Relaxed crystal structures

Pd3HgH (Pm-3m), relaxed in r2SCAN+rVV10:
{"group": "Pm-3m", "cell": {"a": 4.037}, "sites": [["Pd", "3c", 0, 0.5, 0.5], ["Hg", "1a", 0, 0, 0], ["H", "1b", 0.5, 0.5, 0.5]]}

Pd3TlH (Pm-3m), relaxed in r2SCAN+rVV10:
{"group": "Pm-3m", "cell": {"a": 4.071}, "sites": [["Pd", "3c", 0, 0.5, 0.5], ["Tl", "1a", 0, 0, 0], ["H", "1b", 0.5, 0.5, 0.5]]}

Pd3PbH (Pm-3m), relaxed in r2SCAN+rVV10:
{"group": "Pm-3m", "cell": {"a": 4.101}, "sites": [["Pd", "3c", 0, 0.5, 0.5], ["Pb", "1a", 0, 0, 0], ["H", "1b", 0.5, 0.5, 0.5]]}

Pd3BiH (Pm-3m), relaxed in r2SCAN+rVV10:
{"group": "Pm-3m", "cell": {"a": 4.138}, "sites": [["Pd", "3c", 0, 0.5, 0.5], ["Bi", "1a", 0, 0, 0], ["H", "1b", 0.5, 0.5, 0.5]]}

KPd3H (Pm-3m), relaxed in r2SCAN+rVV10:
{"group": "Pm-3m", "cell": {"a": 4.167}, "sites": [["Pd", "3c", 0, 0.5, 0.5], ["K", "1a", 0, 0, 0], ["H", "1b", 0.5, 0.5, 0.5]]}

NaPd3H (Pm-3m), relaxed in r2SCAN+rVV10:
{"group": "Pm-3m", "cell": {"a": 4.011}, "sites": [["Pd", "3c", 0, 0.5, 0.5], ["Na", "1a", 0, 0, 0], ["H", "1b", 0.5, 0.5, 0.5]]}

LaPd3B (Pm-3m), relaxed in r2SCAN+rVV10:
{"group": "Pm-3m", "cell": {"a": 4.373}, "sites": [["Pd", "3c", 0, 0.5, 0.5], ["La", "1a", 0, 0, 0], ["B", "1b", 0.5, 0.5, 0.5]]}

SrPd3H (Pm-3m), relaxed in r2SCAN+rVV10:
{"group": "Pm-3m", "cell": {"a": 4.207}, "sites": [["Pd", "3c", 0, 0.5, 0.5], ["Sr", "1a", 0, 0, 0], ["H", "1b", 0.5, 0.5, 0.5]]}

Pd3SnH (Pm-3m), relaxed in r2SCAN+rVV10:
{"group": "Pm-3m", "cell": {"a": 4.04}, "sites": [["Pd", "3c", 0, 0.5, 0.5], ["Sn", "1a", 0, 0, 0], ["H", "1b", 0.5, 0.5, 0.5]]}

KPd3Si (Pm-3m), relaxed in r2SCAN+rVV10:
{"group": "Pm-3m", "cell": {"a": 4.619}, "sites": [["Pd", "3c", 0, 0.5, 0.5], ["K", "1a", 0, 0, 0], ["Si", "1b", 0.5, 0.5, 0.5]]}

LaPd3H (Pm-3m), relaxed in r2SCAN+rVV10:
{"group": "Pm-3m", "cell": {"a": 4.233}, "sites": [["Pd", "3c", 0, 0.5, 0.5], ["La", "1a", 0, 0, 0], ["H", "1b", 0.5, 0.5, 0.5]]}

YPd3H (Pm-3m), relaxed in r2SCAN+rVV10:
{"group": "Pm-3m", "cell": {"a": 4.121}, "sites": [["Pd", "3c", 0, 0.5, 0.5], ["Y", "1a", 0, 0, 0], ["H", "1b", 0.5, 0.5, 0.5]]}
